Relaxed structures from a DFT study of an ordered monolayer of the amine C18H39N (R-NH2 → RNH2*, R = octadecyl) on bare TiN(100)

They can include metastable forms, forms that only their symmetry keeps from distorting, and reference structures, such as a clean host or a free molecule. Many lattices were held, and may come from another functional. Learned potentials proposed many of the starting structures, and made any amorphous part.

A slab (36 C, 78 H, 22 N and 20 Ti atoms), relaxed in rev-vdW-DF2 with the first 20 atoms held:
156
Lattice="0 10.77 0 -4.1423 -0.8285 0 0 0 48" pbc="T T F"
Ti -2.071 -0.414 1
N 0 0 1
N -2.485 1.657 1
Ti -0.414 2.071 1
Ti -2.9 3.728 1
N -0.828 4.142 1
N -3.314 5.799 1
Ti -1.243 6.213 1
Ti -3.728 7.87 1
N -1.657 8.285 1
N -2.071 -0.414 3.112
Ti 0 0 3.112
Ti -2.485 1.657 3.112
N -0.414 2.071 3.112
N -2.9 3.728 3.112
Ti -0.828 4.142 3.112
Ti -3.314 5.799 3.112
N -1.243 6.214 3.112
N -3.728 7.87 3.112
Ti -1.657 8.285 3.112
N -2.482 1.652 5.245
Ti -0.411 2.067 5.241
Ti -2.899 3.709 5.228
N -0.831 4.143 5.232
N -3.315 5.798 5.233
Ti -1.249 6.233 5.225
Ti -3.731 7.874 5.239
N -1.66 8.29 5.236
N -4.141 9.941 5.246
Ti -2.07 -0.415 5.251
Ti -0.839 4.147 7.215
Ti -3.32 5.801 7.219
Ti -4.14 9.941 7.237
Ti -2.461 1.65 7.317
Ti -1.658 8.275 7.313
N -0.407 2.076 7.401
N -2.906 3.744 7.389
N -1.244 6.2 7.368
N -3.731 7.865 7.406
N -2.068 10.354 7.41
H -3.24 2.833 9.38
N -1.697 8.227 9.644
N -2.777 1.955 9.661
H -2.706 8.216 9.84
H -3.514 1.272 9.86
H -4.112 6.258 9.898
H -1.333 9.139 9.94
H -1.472 6.179 9.957
C -1.001 7.115 10.306
H -0.552 0.552 10.61
H -1.19 2.962 10.572
C -1.945 2.201 10.845
C -1.267 0.939 11.366
H -2.03 0.145 11.489
H -2.543 2.641 11.671
C -0.935 7.154 11.829
H -3.324 5.064 11.854
H -0.696 5.019 12.114
H -0.441 8.09 12.154
H -1.957 7.174 12.257
C -0.159 5.953 12.376
H -3.931 1.127 12.587
H -3.344 9.439 12.648
C -0.571 1.181 12.708
C -4.103 9.87 13.333
H -1.307 1.612 13.416
H -0.747 9.926 13.437
H -2.273 3.966 13.85
C -4.063 5.179 13.884
H -3.55 6.129 14.134
H -3.753 3.056 14.191
C -3.23 4.009 14.408
H -0.893 6.037 14.414
H -2.677 0.123 14.603
C -3.468 -0.645 14.701
H -2.119 8.43 14.667
C -2.881 8.867 15.342
H -0.087 0.619 15.378
H -3.676 8.101 15.435
H -1.128 2.908 15.854
C -2.933 4.099 15.905
H -2.422 5.059 16.117
H -2.59 1.985 16.229
C -2.075 2.947 16.427
H -3.887 4.133 16.468
H -1.468 9.884 16.629
H -0.9 7.426 16.675
C -2.258 9.113 16.717
C -1.669 7.852 17.349
H -2.461 7.08 17.431
H -3.024 9.54 17.394
H -4.101 1.029 17.869
C -1.76 3.057 17.918
H -1.245 4.018 18.112
H -1.422 0.947 18.266
C -0.902 1.908 18.448
H -2.708 3.1 18.49
H -0.266 8.864 18.649
H -3.833 5.58 18.684
C -1.055 8.091 18.729
H -1.252 6.054 19.435
C -0.464 6.829 19.358
H -1.825 8.512 19.405
H -2.93 -0.012 19.891
C -0.576 2.035 19.936
H -0.052 2.995 20.115
H -0.258 10.698 20.311
C -3.868 0.057 20.476
H -1.52 2.095 20.513
H -2.626 4.561 20.701
C -3.998 6.237 20.74
H -3.213 7.016 20.667
C -3.403 4.978 21.371
H -0.047 5.029 21.445
H -0.631 7.482 21.414
H -1.768 9.71 21.916
C -3.529 0.198 21.96
H -2.983 1.148 22.123
H -3.254 8.859 22.358
H -0.325 1.114 22.544
C -2.7 9.807 22.509
H -1.422 3.551 22.742
H -2.019 6.001 22.683
C -2.803 5.221 22.756
C -2.21 3.968 23.4
H -3.583 5.639 23.422
H -2.993 3.186 23.468
H -0.632 8.632 23.937
C -2.344 9.954 23.989
H -1.765 0.116 24.137
H -2.142 7.842 24.407
C -1.551 8.769 24.541
H -3.275 10.078 24.577
H -0.848 5.005 24.723
H -0.228 2.573 24.825
C -1.63 4.224 24.791
H -2.422 4.645 25.442
H -1.816 2.187 25.5
C -1.043 2.979 25.456
H -3.652 6.705 25.94
C -1.167 8.916 26.013
H -0.548 9.826 26.144
H -1.038 6.803 26.445
C -0.41 7.706 26.562
H -2.08 9.082 26.617
H -3.887 3.211 26.821
H -3.225 0.759 26.914
C -0.508 3.239 26.866
C -4.054 1.164 27.519
H -1.326 3.636 27.496
H -0.669 1.197 27.617
C 0 7.859 28.026
H -3.501 7.916 28.168
H -3.584 6.152 28.385
H -3.661 1.378 28.525
H -0.883 7.983 28.673

A slab (36 C, 78 H, 22 N and 20 Ti atoms), relaxed in rev-vdW-DF2 with the first 20 atoms held:
156
Lattice="5.7992 3.3138 0 -3.3138 5.7992 0 0 0 48" pbc="T T F"
N 0 0 1
Ti -0.414 2.071 1
N 1.657 2.485 1
Ti 3.728 2.9 1
N -0.828 4.142 1
Ti 1.243 4.556 1
N 3.314 4.971 1
Ti -1.243 6.213 1
N 0.828 6.628 1
Ti 2.9 7.042 1
Ti 0 0 3.112
N -0.414 2.071 3.112
Ti 1.657 2.485 3.112
N 3.728 2.9 3.112
Ti -0.828 4.142 3.112
N 1.243 4.557 3.112
Ti 3.314 4.971 3.112
N -1.243 6.213 3.112
Ti 0.828 6.628 3.112
N 2.9 7.042 3.112
Ti -0.435 2.052 5.238
N 1.657 2.485 5.246
Ti 3.749 2.918 5.241
N -0.823 4.141 5.246
Ti 1.266 4.557 5.222
N 3.312 4.974 5.234
N -3.311 5.796 5.245
Ti -1.262 6.21 5.229
N 0.823 6.63 5.243
Ti 2.9 7.042 5.241
Ti 1.657 2.483 7.231
Ti -0.813 4.133 7.228
Ti 0.821 6.627 7.228
Ti 0.005 0.028 7.322
Ti 3.299 4.963 7.313
N -0.406 2.081 7.414
N 3.722 2.886 7.413
N 1.229 4.555 7.38
N -1.229 6.212 7.389
N 2.9 7.041 7.395
H -2.585 4.675 9.41
N 3.182 4.823 9.595
H 3.2 3.801 9.704
N -3.019 5.569 9.69
H 1.67 6.276 9.767
H 4.098 5.184 9.878
H -1.32 6.752 10.018
H 1.905 8.629 10.165
C 2.094 5.446 10.369
H 1.277 4.712 10.482
H 0.093 2.378 10.636
C -2.14 6.312 10.618
C 0.392 1.591 11.361
H -1.672 5.628 11.359
H 3.461 6.619 11.528
H -0.544 1.14 11.749
C 2.567 5.991 11.712
H 1.082 7.571 11.767
H 2.013 2.794 12.171
H 2.911 5.158 12.357
C 1.127 2.239 12.537
C 1.531 6.829 12.459
H -0.162 3.974 12.654
H 0.691 6.193 12.794
H 1.516 1.449 13.211
C 0.209 3.176 13.329
H 3.015 8.153 13.297
H -0.69 2.611 13.644
H 4.089 3.427 13.697
C 2.151 7.558 13.651
H 1.732 4.411 14.26
C 4.503 2.677 14.4
H 2.572 6.814 14.356
C 0.847 3.819 14.562
H -0.538 5.483 14.654
H 3.636 2.094 14.765
H 0.232 0.669 15.204
H 1.231 3.026 15.235
C -0.126 4.714 15.337
C 5.167 3.396 15.574
H 3.811 5.079 15.649
H -0.995 4.111 15.665
H 1.37 6.006 16.222
C 4.218 4.314 16.341
H 2.278 8.443 16.269
C 0.5 5.405 16.551
H -0.895 7.061 16.622
H 3.344 3.729 16.689
H -0.058 2.284 17.188
H 0.909 4.64 17.24
C -0.474 6.305 17.315
C -0.927 1.693 17.534
H 3.5 6.679 17.614
H -1.338 5.704 17.66
H -0.515 0.928 18.222
H 1.029 7.613 18.163
C 3.912 5.914 18.303
C 0.162 7.017 18.51
H 2.093 2.882 18.572
H 3.042 5.32 18.645
H -0.375 3.89 19.16
H 0.579 6.262 19.207
C 2.508 2.127 19.27
C -1.244 3.294 19.502
H 1.642 1.533 19.619
H -2.627 4.956 19.58
H 4.014 3.435 20.112
H -0.83 2.529 20.19
C -2.208 4.196 20.27
C 3.149 2.84 20.462
H 1.772 4.51 20.531
H 2.726 6.912 20.617
H -0.696 5.493 21.117
H 3.567 2.085 21.157
C 2.183 3.749 21.225
H 0.371 0.766 21.536
C -1.564 4.899 21.464
H 1.314 3.155 21.568
H 3.698 5.039 22.079
H -1.148 4.139 22.155
C -2.527 5.806 22.228
C 2.826 4.45 22.422
H 1.467 6.136 22.5
H 2.405 8.524 22.576
H 3.232 3.687 23.115
H -1.012 7.097 23.08
C 1.868 5.365 23.188
C -1.885 6.51 23.423
H 0.088 2.406 23.487
H 0.992 4.779 23.527
H 3.403 6.622 24.049
H -1.48 5.749 24.12
C 0.466 1.626 24.178
C 2.521 6.045 24.391
H -0.424 1.046 24.488
H 1.188 7.749 24.487
H 1.992 2.856 25.1
H 2.918 5.269 25.074
C 1.584 6.969 25.168
C 1.086 2.296 25.404
H -0.218 4.017 25.415
H 0.702 6.397 25.515
H -2.666 4.901 26.02
H 1.436 1.518 26.111
C 0.124 3.241 26.126
H -0.782 2.681 26.419
C 2.253 7.643 26.368
H 4.227 3.562 26.486
H 2.648 6.865 27.048
C 4.624 2.766 27.139
H 1.639 4.479 27.096
C 0.735 3.906 27.358
H 3.761 2.209 27.538
H 0.025 4.599 27.837
H 5.132 3.253 27.987
H 1.026 3.153 28.11

A slab (36 C, 78 H, 22 N and 20 Ti atoms), relaxed in rev-vdW-DF2 with the first 20 atoms held:
156
Lattice="0 10.77 0 -4.1423 -0.8285 0 0 0 48" pbc="T T F"
Ti -2.071 -0.414 1
N 0 0 1
N -2.485 1.657 1
Ti -0.414 2.071 1
Ti -2.9 3.728 1
N -0.828 4.142 1
N -3.314 5.799 1
Ti -1.243 6.213 1
Ti -3.728 7.87 1
N -1.657 8.285 1
N -2.071 -0.414 3.112
Ti 0 0 3.112
Ti -2.485 1.657 3.112
N -0.414 2.071 3.112
N -2.9 3.728 3.112
Ti -0.828 4.142 3.112
Ti -3.314 5.799 3.112
N -1.243 6.214 3.112
N -3.728 7.87 3.112
Ti -1.657 8.285 3.112
N -0.001 0 5.24
N -2.486 1.653 5.241
Ti -0.415 2.072 5.24
Ti -2.896 3.71 5.23
N -0.829 4.145 5.241
N -3.314 5.797 5.238
Ti -1.248 6.232 5.229
Ti -3.73 7.872 5.236
N -1.659 8.29 5.231
Ti -2.072 -0.412 5.25
Ti -4.14 -0.827 7.225
Ti -0.83 4.152 7.233
Ti -3.313 5.796 7.227
Ti -2.497 1.667 7.317
Ti -1.658 8.261 7.301
N -2.072 -0.413 7.401
N -0.415 2.074 7.401
N -2.903 3.742 7.397
N -1.24 6.203 7.393
N -3.729 7.869 7.391
N -2.381 1.847 9.644
N -1.616 8.404 9.596
H -1.446 9.416 9.584
H -1.357 1.815 9.691
H -2.667 2.823 9.784
H -3.943 6.536 9.758
H -2.57 8.261 9.941
H -3.409 0.053 10.028
H -1.628 5.777 10.32
C -0.633 7.68 10.418
C -3.015 0.922 10.6
H -3.886 1.427 11.054
C -1.238 6.463 11.098
H -1.185 -0.029 11.217
H -0.2 8.345 11.195
H -3.569 4.482 11.363
C -2.082 0.408 11.695
H -2.1 6.787 11.711
C -0.233 5.739 11.991
H -3.181 9.34 11.955
H -1.315 3.877 12.208
H -1.717 1.258 12.302
C -2.736 10.128 12.595
H -3.882 5.649 12.654
C -0.857 4.649 12.858
H -0.923 9.036 13.026
H -3.58 -0.185 13.144
H -3.194 2.689 13.235
H -1.689 5.087 13.441
C -1.773 9.47 13.583
C -4.005 3.167 13.816
H -2.893 7.63 13.777
H -0.99 2.181 14.157
H -1.334 10.243 14.242
H -3.515 3.956 14.421
C -2.414 8.378 14.44
C -0.491 2.968 14.755
H -0.618 7.216 14.754
H -3.233 8.814 15.043
H -2.823 1.016 15.116
H -1.295 3.452 15.341
C -1.424 7.668 15.363
H -2.547 5.832 15.597
C -3.633 1.485 15.706
H -0.624 0.501 16.012
H -0.928 8.417 16.01
C -2.059 6.59 16.241
H -3.142 2.268 16.317
C -0.115 1.268 16.627
H -0.261 5.431 16.571
H -2.871 7.041 16.843
H -2.454 10.057 16.94
H -0.91 1.74 17.233
C -1.065 5.896 17.173
C -3.253 -0.249 17.549
H -2.195 4.072 17.452
H -0.565 6.658 17.801
H -0.245 9.53 17.825
C -1.698 4.839 18.078
H -2.749 0.512 18.175
H -4.038 2.862 18.416
C -3.88 9.46 18.452
H -2.503 5.305 18.676
H -2.083 8.296 18.763
C -0.701 4.156 19.014
H -0.534 -0.017 19.063
H -1.833 2.335 19.3
C -2.879 8.764 19.373
H -0.204 4.924 19.638
H -4.018 6.947 19.653
C -1.33 3.101 19.923
H -2.37 9.523 19.998
H -3.669 1.122 20.25
C -3.511 7.708 20.278
H -2.132 3.567 20.526
H -1.715 6.547 20.603
C -0.33 2.415 20.852
H -0.167 9.007 20.883
H -1.456 0.59 21.135
C -2.514 7.017 21.207
H -3.972 2.352 21.477
H -3.65 5.2 21.497
C -0.958 1.358 21.759
H -2.009 7.781 21.829
H -3.301 -0.625 22.096
C -3.147 5.966 22.118
H -1.763 1.823 22.359
H -1.349 4.811 22.451
C -4.103 -0.153 22.694
H -3.947 6.438 22.718
H -1.088 9.626 22.985
C -2.149 5.283 23.052
H -3.601 0.615 23.313
H -3.279 3.463 23.356
C -0.596 10.398 23.608
H -1.645 6.052 23.669
C -2.776 4.235 23.971
H -2.932 8.436 23.978
H -1.404 0.1 24.196
H -0.973 3.094 24.291
H -3.575 4.706 24.574
C -3.753 8.892 24.561
H -0.74 7.898 24.79
C -1.767 3.563 24.9
H -3.281 9.66 25.204
H -2.886 1.721 25.265
C -0.261 8.654 25.441
H -1.262 4.339 25.504
C -2.377 2.518 25.833
H -2.613 6.64 25.854
H -1.082 9.114 26.019
C -3.438 7.129 26.399
H -1.605 2.041 26.459
H -3.124 2.97 26.506
H -3.953 6.355 26.991
H -2.99 7.846 27.106

A slab (18 C, 39 H, 13 N and 12 Ti atoms), relaxed in rev-vdW-DF2 with the first 12 atoms held:
82
Lattice="-3.3138 5.7992 0 -4.1423 -0.8285 0 0 0 48" pbc="T T F"
Ti -2.071 -0.414 1
N 0 0 1
Ti -4.557 1.243 1
N -2.485 1.657 1
N -4.971 3.314 1
Ti -2.9 3.728 1
N -2.071 -0.414 3.112
Ti 0 0 3.112
N -4.557 1.243 3.112
Ti -2.485 1.657 3.112
Ti -4.971 3.314 3.112
N -2.9 3.728 3.112
Ti -2.075 -0.39 5.235
Ti -4.556 1.242 5.239
N -2.484 1.655 5.242
N -4.972 3.318 5.247
Ti -2.895 3.699 5.24
N -3.312 5.793 5.24
Ti -4.97 3.313 7.238
Ti -3.313 5.79 7.227
Ti -2.48 1.674 7.324
N -4.558 1.241 7.403
N -2.902 3.74 7.404
N -5.381 5.37 7.402
H -2.256 0.406 9.641
H -3.692 1.216 9.596
N -2.672 1.347 9.638
H -2.574 4.119 10.077
H -4.033 3.384 10.741
H -5.33 1.395 10.831
C -2.286 2.109 10.834
C -2.941 3.484 10.906
H -3.777 -0.425 11.682
H -2.531 1.548 11.759
C -2.684 4.135 12.265
H -4.427 5.416 12.251
H -5.735 3.401 12.43
C -3.339 5.501 12.445
H -3.045 3.459 13.066
H -4.251 1.529 13.335
C -3.941 -0.553 13.846
H -1.558 1.534 13.913
H -2.852 -0.464 14.033
C -4.61 0.798 14.086
H -3.483 5.35 14.598
H -4.651 3.437 14.979
C -4.37 1.354 15.489
H -1.978 3.455 15.522
H -3.281 1.438 15.674
C -5.034 2.709 15.721
H -4.743 0.63 16.24
H -5.086 5.345 16.62
C -4.818 3.259 17.13
H -6.565 4.537 17.145
H -3.732 3.339 17.335
C -5.48 4.617 17.356
H -5.209 2.534 17.871
H -2.224 1.451 18.268
H -3.708 0.644 18.779
C -5.277 5.162 18.769
C -2.624 0.72 18.998
H -4.193 5.238 18.983
H -5.675 4.434 19.504
H -2.683 3.35 19.934
C -2.43 1.255 20.415
H -4.173 2.539 20.422
H -1.346 1.329 20.636
C -3.091 2.612 20.652
H -2.832 0.522 21.141
H -3.14 5.236 21.636
C -2.909 3.13 22.078
H -4.646 4.423 22.071
H -1.828 3.2 22.309
C -3.57 4.484 22.327
H -3.32 2.389 22.791
H -4.459 0.472 23.339
H -1.834 0.502 23.799
C -3.417 4.972 23.768
C -0.751 0.536 24.005
H -6.484 4.189 24.024
H -3.86 4.223 24.452
H -0.617 0.879 25.043

A slab (18 C, 39 H, 13 N and 12 Ti atoms), relaxed in rev-vdW-DF2 with the first 12 atoms held:
82
Lattice="-3.3138 5.7992 0 -4.1423 -0.8285 0 0 0 48" pbc="T T F"
Ti -2.071 -0.414 1
N 0 0 1
Ti -4.557 1.243 1
N -2.485 1.657 1
N -4.971 3.314 1
Ti -2.9 3.728 1
N -2.071 -0.414 3.112
Ti 0 0 3.112
N -4.557 1.243 3.112
Ti -2.485 1.657 3.112
Ti -4.971 3.314 3.112
N -2.9 3.728 3.112
N -0.003 0.005 5.246
Ti -4.561 1.267 5.239
N -2.485 1.651 5.246
N -4.972 3.312 5.238
Ti -2.901 3.727 5.237
Ti -5.381 5.357 5.24
Ti -0.003 -0.001 7.237
Ti -2.49 1.648 7.234
Ti -4.967 3.326 7.32
N -2.076 -0.404 7.408
N -4.556 1.229 7.409
N -2.899 3.726 7.398
H -5.218 2.146 9.641
N -5.006 3.152 9.631
H -6.819 4.189 9.773
H -4.052 3.255 9.994
H -1.62 -0.005 10.159
C -5.969 3.931 10.433
C -5.355 5.203 10.996
H -3.829 0.609 11.061
H -6.375 3.327 11.269
H -4.514 4.934 11.665
C -3.06 0.242 11.767
H -1.892 2.062 11.801
H -3.594 -0.401 12.494
C -2.441 1.421 12.517
H -4.204 2.674 12.573
H -1.676 1.042 13.222
C -3.463 2.261 13.284
H -6.395 3.223 13.42
H -4.037 1.604 13.964
C -2.845 3.402 14.092
H -4.614 4.647 14.113
H -2.118 2.986 14.817
C -3.872 4.256 14.836
H -3.524 -0.558 14.901
H -4.444 3.616 15.534
C -3.255 5.423 15.605
H -1.723 0.85 15.654
H -6.643 4.208 16.317
C -0.964 0.469 16.364
H -3.941 1.463 16.413
H -1.517 -0.175 17.074
C -4.489 0.815 17.123
H -2.133 2.864 17.19
H -3.726 0.433 17.828
C -5.509 1.654 17.893
H -4.346 3.478 17.943
H -1.913 1.833 18.604
C -4.893 2.828 18.653
H -6.67 4.059 18.716
H -4.128 2.446 19.356
C -5.914 3.665 19.423
H -4.722 5.468 19.511
H -2.329 3.839 20.12
H -3.741 0.284 20.229
C -5.297 4.825 20.204
H -4.558 4.427 20.925
C -3.009 -0.123 20.952
H -1.803 1.671 21.068
H -6.905 5.031 21.636
C -2.393 1.027 21.749
H -4.161 2.263 21.752
H -1.668 0.618 22.479
C -3.427 1.879 22.484
H -2.266 3.727 22.606
H -4.002 1.233 23.171
C -2.832 3.049 23.267
H -3.62 3.641 23.759
H -2.139 2.697 24.048

A slab (18 C, 39 H, 13 N and 12 Ti atoms), relaxed in rev-vdW-DF2 with the first 12 atoms held:
82
Lattice="-3.3138 5.7992 0 -4.1423 -0.8285 0 0 0 48" pbc="T T F"
Ti -2.071 -0.414 1
N 0 0 1
Ti -4.557 1.243 1
N -2.485 1.657 1
N -4.971 3.314 1
Ti -2.9 3.728 1
N -2.071 -0.414 3.112
Ti 0 0 3.112
N -4.557 1.243 3.112
Ti -2.485 1.657 3.112
Ti -4.971 3.314 3.112
N -2.9 3.728 3.112
N -0.004 0.005 5.241
Ti -4.564 1.271 5.243
N -2.485 1.651 5.248
N -4.974 3.315 5.242
Ti -2.904 3.727 5.24
Ti -5.383 5.359 5.237
Ti -0.006 0.006 7.227
Ti -2.486 1.657 7.238
Ti -4.963 3.299 7.325
N -2.077 -0.401 7.403
N -4.557 1.23 7.406
N -2.905 3.728 7.403
H -6.27 3.254 9.589
N -5.278 3.527 9.642
H -5.259 4.556 9.647
H -4.148 0.997 10.094
H -1.638 1.958 10.751
C -4.643 2.968 10.844
C -4.731 1.448 10.92
H -3.582 3.279 10.851
H -7.014 4.731 11.71
H -5.093 3.397 11.763
H -1.232 -0.078 12.26
C -4.256 0.946 12.284
C -0.197 0.26 12.465
H -3.213 1.277 12.457
H -4.855 1.433 13.079
H -2.584 3.577 13.381
H -4.245 3.79 13.938
C -7.24 4.795 13.873
C -3.204 4.121 14.121
H -6.201 5.128 14.069
H -0.41 0.358 14.616
H -2.258 1.668 15.041
C -2.789 3.707 15.533
H -3.931 1.868 15.563
H -5.894 3.213 15.728
C -2.896 2.202 15.773
H -3.419 4.241 16.272
H -1.96 -0.256 16.703
H -3.645 -0.06 17.189
C -2.507 1.781 17.19
C -2.615 0.275 17.422
H -1.473 2.115 17.406
H -3.15 2.31 17.92
H -5.008 3.612 18.383
C -2.256 -0.149 18.846
H -6.706 3.81 18.821
H -1.227 0.186 19.084
C -5.683 4.146 19.082
H -2.914 0.382 19.562
H -4.759 1.7 20.086
H -2.331 2.706 20.469
C -5.365 3.734 20.518
C -5.464 2.229 20.758
H -4.349 4.085 20.787
H -6.055 4.26 21.208
H -0.402 0.629 21.816
H -2.131 0.791 22.135
C -5.185 1.831 22.207
C -1.136 1.157 22.458
H -4.181 2.192 22.504
H -5.899 2.354 22.872
H -3.523 4.535 23.564
C -0.906 0.772 23.92
H -5.27 4.66 23.856
H -4.065 0.33 24.248
C -4.289 5.063 24.157
H -1.659 1.284 24.548
H -4.13 4.805 25.215

A slab (36 C, 78 H, 30 N and 28 Ti atoms), relaxed in rev-vdW-DF2 with the first 28 atoms held:
172
Lattice="-5.7992 7.4561 0 -5.7992 -3.3138 0 0 0 48" pbc="T T F"
Ti -6.214 -1.243 1
N -4.142 -0.829 1
Ti -2.071 -0.414 1
N 0 0 1
N -6.628 0.828 1
Ti -4.557 1.243 1
N -2.485 1.657 1
N -9.113 2.485 1
Ti -7.042 2.9 1
N -4.971 3.314 1
Ti -2.9 3.728 1
Ti -9.527 4.556 1
N -7.456 4.971 1
Ti -5.385 5.385 1
N -6.214 -1.243 3.112
Ti -4.142 -0.829 3.112
N -2.071 -0.414 3.112
Ti 0 0 3.112
Ti -6.628 0.828 3.112
N -4.557 1.243 3.112
Ti -2.485 1.657 3.112
Ti -9.113 2.485 3.112
N -7.042 2.9 3.112
Ti -4.971 3.314 3.112
N -2.9 3.728 3.112
N -9.527 4.557 3.112
Ti -7.456 4.971 3.112
N -5.385 5.385 3.112
Ti -6.19 -1.241 5.231
N -4.142 -0.832 5.237
Ti -2.095 -0.421 5.23
N -0.006 -0.002 5.242
Ti -8.704 0.428 5.222
N -6.627 0.83 5.241
Ti -4.553 1.23 5.226
N -2.481 1.66 5.241
N -9.113 2.489 5.235
Ti -7.062 2.902 5.233
N -4.976 3.312 5.245
Ti -9.526 4.557 5.242
N -7.45 4.973 5.248
Ti -5.362 5.392 5.231
Ti -5.801 -3.31 7.232
Ti -6.629 0.834 7.226
Ti -2.483 1.664 7.225
Ti -4.969 3.315 7.234
Ti -7.45 4.978 7.235
Ti -4.149 -0.842 7.319
Ti -9.122 2.466 7.318
N -6.224 -1.24 7.395
N -2.06 -0.407 7.407
N -4.559 1.255 7.397
N -7.031 2.902 7.401
N -2.896 3.716 7.39
N -9.528 4.554 7.41
N -5.394 5.384 7.407
N -4.123 -0.553 9.612
N -8.942 2.553 9.625
H -8.097 3.139 9.606
H -3.209 -0.082 9.654
H -4.834 0.181 9.719
H -5.616 -2.941 9.772
H -4.466 3.383 9.784
H -9.718 3.139 9.947
H -7.952 0.771 10.101
C -8.745 1.411 10.535
H -9.168 5.21 10.556
C -5.523 -2.338 10.698
H -6.389 -1.646 10.68
C -4.218 -1.552 10.685
C -4.214 3.905 10.728
H -5.065 4.58 10.945
H -6.908 6.029 11.097
H -5.594 1.49 11.224
H -8.385 1.754 11.528
H -3.227 2.194 11.616
H -4.089 -1.079 11.679
C -4.061 2.885 11.855
C -11.379 4.211 11.927
H -10.477 3.569 11.951
C -6.815 6.634 12.021
H -1.925 -0.19 12.067
C -5.327 2.075 12.127
H -6.176 2.767 12.293
H -8.097 4.186 12.5
H -6.601 -0.356 12.652
H -5.513 -2.624 12.841
H -3.761 3.408 12.786
H -4.295 0.502 13.203
H -5.841 5.094 13.183
C -6.757 5.714 13.244
C -5.193 1.14 13.33
C -7.969 4.802 13.413
H -8.887 5.417 13.492
C -6.417 0.255 13.558
H -7.314 0.894 13.673
H -9.24 2.377 13.896
H -1.88 1.147 14.065
H -5 1.743 14.24
H -6.637 6.33 14.156
H -6.966 3.258 14.555
C -7.874 3.887 14.632
H -5.387 -1.291 14.675
C -6.294 -0.662 14.774
C -9.098 2.991 14.809
H -10.007 3.621 14.886
C -1.717 1.756 14.976
H -2.621 2.389 15.075
H -4.59 3.887 15.297
H -2.987 -0.669 15.469
H -7.735 4.501 15.543
H -6.132 -0.05 15.683
H -8.108 1.439 15.947
C -9.011 2.074 16.027
H -0.702 0.204 16.097
C -1.609 0.835 16.19
C -4.441 4.5 16.209
H -5.346 5.136 16.29
C -2.833 -0.059 16.381
H -3.737 0.574 16.474
H -5.741 2.089 16.714
H -8.864 2.687 16.938
H -9.905 4.969 16.874
H -1.453 1.444 17.103
H -3.449 2.947 17.343
C -4.35 3.585 17.429
H -7.623 5.847 17.509
C -2.732 -0.979 17.597
C -5.58 2.701 17.624
H -6.482 3.338 17.718
C -3.955 -1.876 17.785
H -4.862 -1.245 17.874
H -6.875 0.285 18.152
H -4.193 4.2 18.337
H -5.223 6.459 18.298
H -2.582 -0.368 18.509
H -4.576 1.144 18.742
C -5.474 1.784 18.842
H -8.742 4.036 18.914
C -9.651 4.664 19.003
C -6.702 0.901 19.057
H -7.602 1.541 19.156
C -10.871 3.767 19.202
H -5.979 -3.061 19.288
H -2.191 1.802 19.606
H -5.302 2.397 19.748
H -6.338 4.653 19.752
H -9.498 5.279 19.912
H -5.687 -0.649 20.173
C -6.585 -0.009 20.279
H -9.851 2.234 20.341
C -4.959 6.178 20.43
C -2.011 2.421 20.507
H -2.91 3.059 20.617
C -6.178 5.285 20.648
H -7.084 5.915 20.737
H -3.299 -0.008 21.061
H -6.41 0.61 21.18
H -7.488 2.873 21.237
H -10.599 3.491 21.33
H -0.979 0.881 21.616
C -1.882 1.511 21.729
H -5.163 3.753 21.788
C -3.107 0.623 21.946
C -6.062 4.393 21.884
H -4.011 1.229 22.116
C -7.298 3.523 22.108
H -8.196 4.145 22.254
H -1.708 2.133 22.626
H -2.98 -0.045 22.813
H -5.886 5.027 22.773
H -7.19 2.876 22.992
